Relaxed crystal structures

SmErO3 (Pnma), relaxed in r2SCAN:
{"group": "Pnma", "cell": {"a": 5.962, "b": 8.358, "c": 5.693}, "sites": [["Sm", "4c", 0.0562, 0.25, 0.4795], ["Er", "4a", 0, 0, 0], ["O", "4c", 0.4325, 0.25, 0.6401], ["O", "8d", 0.1927, 0.5747, 0.6896]]}

SrHfS3 (Pnma), relaxed in r2SCAN:
{"group": "Pnma", "cell": {"a": 7.088, "b": 9.746, "c": 6.741}, "sites": [["Sr", "4c", 0.0768, 0.25, 0.4768], ["Hf", "4a", 0, 0, 0], ["S", "4c", 0.4823, 0.25, 0.5941], ["S", "8d", 0.1981, 0.548, 0.694]]}
